Relaxed crystal structures

ScCo4In (F-43m), relaxed in revTPSS:
{"group": "F-43m", "cell": {"a": 6.808}, "sites": [["Sc", "4a", 0, 0, 0], ["In", "4c", 0.25, 0.25, 0.25], ["Co", "16e", 0.6255, 0.6255, 0.6255]]}

TiCo4In11 (P2/m), relaxed in r2SCAN:
{"group": "P2/m", "cell": {"a": 6.834, "b": 6.949, "c": 6.78, "beta": 89.48}, "sites": [["Ti", "1c", 0, 0, 0.5], ["Co", "2m", 0.3495, 0, 0.353], ["Co", "2n", 0.8469, 0.5, 0.143], ["In", "1d", 0.5, 0, 0], ["In", "1e", 0.5, 0.5, 0], ["In", "1f", 0, 0.5, 0.5], ["In", "4o", 0.1461, 0.2504, 0.1622], ["In", "4o", 0.667, 0.2351, 0.3446]]}

MnCo4In11 (P2/m), relaxed in r2SCAN:
{"group": "P2/m", "cell": {"a": 6.83, "b": 6.965, "c": 6.765, "beta": 89.75}, "sites": [["Mn", "1c", 0, 0, 0.5], ["Co", "2m", 0.3514, 0, 0.3496], ["Co", "2n", 0.8474, 0.5, 0.1473], ["In", "1d", 0.5, 0, 0], ["In", "1e", 0.5, 0.5, 0], ["In", "1f", 0, 0.5, 0.5], ["In", "4o", 0.1472, 0.2505, 0.1615], ["In", "4o", 0.6671, 0.2343, 0.3481]]}

Co4InGe3 (R3), relaxed in r2SCAN:
{"group": "R3", "cell": {"a": 6.583, "c": 8.424}, "sites": [["Co", "3a", 0, 0, 0.14], ["Co", "9b", 0.3339, 0.4176, 0.272], ["In", "3a", 0, 0, 0.8359], ["Ge", "9b", 0.9494, 0.2246, 0.3774]]}

YCo2In (Fm-3m), relaxed in r2SCAN:
{"group": "Fm-3m", "cell": {"a": 6.547}, "sites": [["Co", "8c", 0.25, 0.25, 0.25], ["Y", "4a", 0, 0, 0], ["In", "4b", 0.5, 0.5, 0.5]]}
